Relaxed structures from a DFT study of Hacac adsorbed on Al/Ir-terminated IrAl(110)

They can include metastable forms and reference structures, such as a clean host or a free molecule. Learned potentials proposed many of the starting structures, and made any amorphous part.

A slab (Al32C5H8Ir32O2), relaxed in rev-vdW-DF2 with the first 32 atoms held:
79
Lattice="10.4141 0 0 -3.4714 9.8185 0 0 0 25" pbc="T T F"
Ir 0.868 1.227 6
Al 3.471 1.227 6
Ir 6.075 1.227 6
Al 8.678 1.227 6
Al 0 3.682 6
Ir 2.603 3.682 6
Al 5.207 3.682 6
Ir 7.81 3.682 6
Ir -0.868 6.136 6
Al 1.736 6.136 6
Ir 4.339 6.136 6
Al 6.943 6.136 6
Al -1.736 8.591 6
Ir 0.868 8.591 6
Al 3.471 8.591 6
Ir 6.075 8.591 6
Al 0 0 8.126
Ir 2.603 0 8.126
Al 5.207 0 8.126
Ir 7.81 0 8.126
Ir -0.868 2.455 8.126
Al 1.736 2.455 8.126
Ir 4.339 2.455 8.126
Al 6.943 2.455 8.126
Al -1.736 4.909 8.126
Ir 0.868 4.909 8.126
Al 3.471 4.909 8.126
Ir 6.075 4.909 8.126
Ir -2.603 7.364 8.126
Al 0 7.364 8.126
Ir 2.603 7.364 8.126
Al 5.207 7.364 8.126
Ir 0.836 1.243 10.229
Al 3.466 1.227 10.226
Ir 6.099 1.22 10.219
Ir 2.6 3.693 10.187
Ir 7.837 3.66 10.217
Ir -0.862 6.135 10.189
Ir 4.33 6.141 10.195
Al 6.937 6.136 10.224
Ir 0.872 8.584 10.189
Ir 6.04 8.608 10.211
Al 8.685 1.223 10.325
Al 0.007 3.698 10.297
Al 5.21 3.683 10.283
Al 1.739 6.143 10.251
Al -1.756 8.594 10.282
Al 3.472 8.59 10.311
Ir 2.637 0.024 12.238
Ir 4.288 2.411 12.247
Ir 7.782 7.291 12.243
Ir 0.904 4.97 12.278
Ir 6.095 4.967 12.251
Ir 2.581 7.327 12.29
Ir 7.893 0.071 12.431
Ir 9.527 2.442 12.401
Al 1.719 2.494 12.426
Al 1.759 9.775 12.429
Al -1.703 4.89 12.496
Al 3.513 4.887 12.521
Al -0.041 7.382 12.509
Al 5.174 7.399 12.52
Al 6.851 2.559 12.576
Al -3.399 9.661 12.747
C 7.874 0.966 14.399
H 5.885 1.572 14.531
C 9.058 1.913 14.515
O 6.77 2.009 14.475
O 0.309 0.197 14.56
C -0.054 1.42 14.829
H 8.813 2.83 15.066
H 1.932 2.092 15.318
H 3.297 9.256 15.474
C 7.693 0.024 15.576
H 5.062 9.137 15.618
C 0.894 2.231 15.66
H 0.636 3.297 15.669
H 7.662 0.597 16.521
H 0.844 1.839 16.692

A slab (Al32C5H8Ir32O2), relaxed in rev-vdW-DF2 with the first 32 atoms held:
79
Lattice="10.4141 0 0 -3.4714 9.8185 0 0 0 25" pbc="T T F"
Ir 0.868 1.227 6
Al 3.471 1.227 6
Ir 6.075 1.227 6
Al 8.678 1.227 6
Al 0 3.682 6
Ir 2.603 3.682 6
Al 5.207 3.682 6
Ir 7.81 3.682 6
Ir -0.868 6.136 6
Al 1.736 6.136 6
Ir 4.339 6.136 6
Al 6.943 6.136 6
Al -1.736 8.591 6
Ir 0.868 8.591 6
Al 3.471 8.591 6
Ir 6.075 8.591 6
Al 0 0 8.126
Ir 2.603 0 8.126
Al 5.207 0 8.126
Ir 7.81 0 8.126
Ir -0.868 2.455 8.126
Al 1.736 2.455 8.126
Ir 4.339 2.455 8.126
Al 6.943 2.455 8.126
Al -1.736 4.909 8.126
Ir 0.868 4.909 8.126
Al 3.471 4.909 8.126
Ir 6.075 4.909 8.126
Ir -2.603 7.364 8.126
Al 0 7.364 8.126
Ir 2.603 7.364 8.126
Al 5.207 7.364 8.126
Ir 6.099 1.19 10.236
Ir 0.838 1.256 10.174
Ir 2.589 3.691 10.191
Al 5.207 3.683 10.238
Ir 7.809 3.68 10.194
Ir -0.869 6.146 10.194
Ir 4.339 6.134 10.163
Al -1.746 8.594 10.231
Ir 6.03 8.617 10.24
Al 3.466 1.241 10.256
Al 8.66 1.238 10.313
Al -0.008 3.704 10.261
Al 1.729 6.136 10.283
Al 6.943 6.148 10.292
Ir 0.862 8.587 10.28
Al 3.464 8.575 10.302
Ir 2.436 0.089 12.222
Ir -0.87 2.53 12.287
Ir 4.343 2.492 12.252
Ir 0.824 4.935 12.286
Ir 6.08 4.861 12.264
Ir 2.787 7.243 12.324
Ir -2.55 7.433 12.277
Al 10.342 0.057 12.415
Al 5.046 0.074 12.501
Al 6.946 2.447 12.491
Al 1.737 2.526 12.533
Al 3.481 4.872 12.528
Al -1.75 4.984 12.541
Ir 4.26 9.76 12.482
Al 5.296 7.239 12.623
Al 0.077 7.448 12.653
O 1.019 8.687 13.899
C 2.339 8.064 14.209
C 3.282 9.229 14.4
C 4.716 9.14 14.518
O 5.253 7.778 14.59
H 6.219 7.835 14.788
H 6.313 0.257 14.95
H 9.99 0.271 15.285
H 1.455 6.389 15.254
H 8.516 1.242 15.429
C 2.197 7.18 15.434
C 8.908 0.219 15.492
H 3.156 6.7 15.672
H 1.875 7.786 16.302
H 5.297 9.657 16.519

A slab (Al32C5H8Ir32O2), relaxed in rev-vdW-DF2 with the first 32 atoms held:
79
Lattice="10.4141 0 0 -3.4714 9.8185 0 0 0 25" pbc="T T F"
Ir 0.868 1.227 6
Al 3.471 1.227 6
Ir 6.075 1.227 6
Al 8.678 1.227 6
Al 0 3.682 6
Ir 2.603 3.682 6
Al 5.207 3.682 6
Ir 7.81 3.682 6
Ir -0.868 6.136 6
Al 1.736 6.136 6
Ir 4.339 6.136 6
Al 6.943 6.136 6
Al -1.736 8.591 6
Ir 0.868 8.591 6
Al 3.471 8.591 6
Ir 6.075 8.591 6
Al 0 0 8.126
Ir 2.603 0 8.126
Al 5.207 0 8.126
Ir 7.81 0 8.126
Ir -0.868 2.455 8.126
Al 1.736 2.455 8.126
Ir 4.339 2.455 8.126
Al 6.943 2.455 8.126
Al -1.736 4.909 8.126
Ir 0.868 4.909 8.126
Al 3.471 4.909 8.126
Ir 6.075 4.909 8.126
Ir -2.603 7.364 8.126
Al 0 7.364 8.126
Ir 2.603 7.364 8.126
Al 5.207 7.364 8.126
Ir 0.867 1.222 10.189
Ir 6.051 1.244 10.228
Al 0.01 3.681 10.23
Ir 7.782 3.705 10.234
Ir 4.379 6.105 10.242
Ir -0.874 6.155 10.178
Ir 0.869 8.587 10.197
Al 3.473 8.587 10.241
Ir 6.082 8.585 10.193
Al 3.45 1.187 10.258
Al 8.677 1.225 10.287
Ir 2.652 3.639 10.261
Al 5.235 3.706 10.279
Al 1.746 6.135 10.272
Al 6.95 6.153 10.307
Al -1.733 8.6 10.251
Ir 0.8 4.914 12.234
Ir 4.477 2.424 12.321
Ir -0.837 2.498 12.262
Ir -2.567 7.437 12.283
Ir 2.635 7.396 12.27
Ir -0.886 9.812 12.277
Ir 4.337 9.75 12.263
Al -1.726 4.962 12.395
Al 10.395 0.041 12.546
Al 1.692 2.422 12.521
Ir 6.074 4.864 12.475
Al 3.365 5.001 12.494
Al 0.039 7.375 12.533
Al 5.245 7.354 12.506
Al 1.73 9.787 12.522
Al 7.019 2.309 12.573
O 3.211 3.53 13.804
C 4.45 3.12 14.34
O 7.24 2.871 14.536
H 8.241 2.886 14.456
C 6.753 4.239 14.498
C 5.324 4.328 14.457
H 4.877 5.146 15.04
H -1.802 5.163 15.16
H 3.615 1.374 15.272
C 7.542 5.133 15.42
H 7.16 6.161 15.372
C 4.333 2.173 15.504
H 5.308 1.723 15.73
H 3.986 2.724 16.396
H 7.455 4.752 16.453

A slab (Al32C5H8Ir32O2), relaxed in rev-vdW-DF2 with the first 32 atoms held:
79
Lattice="10.4141 0 0 -3.4714 9.8185 0 0 0 25" pbc="T T F"
Ir 0.868 1.227 6
Al 3.471 1.227 6
Ir 6.075 1.227 6
Al 8.678 1.227 6
Al 0 3.682 6
Ir 2.603 3.682 6
Al 5.207 3.682 6
Ir 7.81 3.682 6
Ir -0.868 6.136 6
Al 1.736 6.136 6
Ir 4.339 6.136 6
Al 6.943 6.136 6
Al -1.736 8.591 6
Ir 0.868 8.591 6
Al 3.471 8.591 6
Ir 6.075 8.591 6
Al 0 0 8.126
Ir 2.603 0 8.126
Al 5.207 0 8.126
Ir 7.81 0 8.126
Ir -0.868 2.455 8.126
Al 1.736 2.455 8.126
Ir 4.339 2.455 8.126
Al 6.943 2.455 8.126
Al -1.736 4.909 8.126
Ir 0.868 4.909 8.126
Al 3.471 4.909 8.126
Ir 6.075 4.909 8.126
Ir -2.603 7.364 8.126
Al 0 7.364 8.126
Ir 2.603 7.364 8.126
Al 5.207 7.364 8.126
Ir 0.875 1.219 10.182
Al 0.007 3.696 10.232
Ir 2.628 3.666 10.194
Ir 7.787 3.691 10.225
Ir -0.879 6.138 10.195
Ir 4.376 6.125 10.211
Ir 0.868 8.596 10.193
Al 3.46 8.59 10.244
Ir 6.084 8.579 10.19
Al 3.474 1.212 10.296
Al 8.677 1.22 10.258
Ir 6.039 1.251 10.257
Al 5.202 3.679 10.316
Al 1.738 6.148 10.275
Al 6.942 6.133 10.319
Al -1.737 8.58 10.253
Ir -0.81 2.482 12.223
Ir 4.327 9.769 12.234
Ir 0.831 4.917 12.261
Ir -2.586 7.396 12.297
Ir 2.595 7.439 12.28
Ir -0.88 9.766 12.26
Ir 4.172 2.531 12.443
Ir 5.983 4.832 12.439
Al 3.378 5.009 12.427
Al 10.385 0.011 12.495
Al 7.065 2.408 12.463
Al 1.687 2.456 12.458
Al 8.656 4.951 12.467
Al 5.228 7.337 12.52
Al 0.03 7.37 12.546
Al 5.226 0.022 12.918
O 7.041 2.736 14.349
C 6.04 3.853 14.384
C 4.693 3.206 14.49
O 5.346 0.813 14.612
C 4.378 1.81 14.601
H 6.611 1.899 14.736
H 3.932 3.873 14.913
H 2.721 0.469 14.993
H 2.358 2.191 15.333
C 3.138 1.416 15.369
H 7.384 5.186 15.435
C 6.386 4.746 15.561
H 5.66 5.567 15.639
H 3.437 1.262 16.422
H 6.368 4.164 16.501

A slab (Al32C5H8Ir32O2), relaxed in rev-vdW-DF2 with the first 32 atoms held:
79
Lattice="10.4141 0 0 -3.4714 9.8185 0 0 0 25" pbc="T T F"
Ir 0.868 1.227 6
Al 3.471 1.227 6
Ir 6.075 1.227 6
Al 8.678 1.227 6
Al 0 3.682 6
Ir 2.603 3.682 6
Al 5.207 3.682 6
Ir 7.81 3.682 6
Ir -0.868 6.136 6
Al 1.736 6.136 6
Ir 4.339 6.136 6
Al 6.943 6.136 6
Al -1.736 8.591 6
Ir 0.868 8.591 6
Al 3.471 8.591 6
Ir 6.075 8.591 6
Al 0 0 8.126
Ir 2.603 0 8.126
Al 5.207 0 8.126
Ir 7.81 0 8.126
Ir -0.868 2.455 8.126
Al 1.736 2.455 8.126
Ir 4.339 2.455 8.126
Al 6.943 2.455 8.126
Al -1.736 4.909 8.126
Ir 0.868 4.909 8.126
Al 3.471 4.909 8.126
Ir 6.075 4.909 8.126
Ir -2.603 7.364 8.126
Al 0 7.364 8.126
Ir 2.603 7.364 8.126
Al 5.207 7.364 8.126
Ir 0.899 1.207 10.223
Al 8.678 1.225 10.247
Ir 6.053 1.258 10.198
Ir 2.617 3.663 10.228
Ir 7.806 3.686 10.195
Ir -0.878 6.141 10.189
Al 1.74 6.142 10.239
Ir 4.343 6.134 10.197
Ir 0.843 8.605 10.198
Ir 6.075 8.59 10.198
Al 3.468 1.232 10.314
Al 0.002 3.675 10.282
Al 5.209 3.691 10.305
Al 6.938 6.133 10.258
Al -1.747 8.58 10.301
Al 3.472 8.595 10.277
Ir 0.874 4.974 12.243
Ir 7.841 0.022 12.27
Ir 9.512 2.422 12.26
Ir 6.096 4.939 12.292
Ir 2.586 7.338 12.264
Ir 7.774 7.322 12.282
Ir 2.642 0.02 12.399
Ir 4.318 2.37 12.417
Al 1.814 9.774 12.405
Al 6.913 2.467 12.525
Al -1.714 4.885 12.513
Al 3.505 4.9 12.477
Al -0.026 7.383 12.483
Al 5.176 7.382 12.537
Al -3.442 9.805 12.506
Al 1.642 2.538 12.636
C 3.508 2.038 14.394
C 3.268 0.536 14.475
O 2.155 2.665 14.45
H 4.199 0.001 14.725
H 1.598 2.029 15.11
C 2.186 0.045 15.346
H 4.464 3.684 15.435
H -0.399 7.877 15.449
C 4.329 2.6 15.541
H -2.186 7.925 15.541
H 5.323 2.131 15.565
O 1.261 0.796 15.755
C -1.259 8.441 15.833
H 3.821 2.397 16.503
H -1.223 8.461 16.933
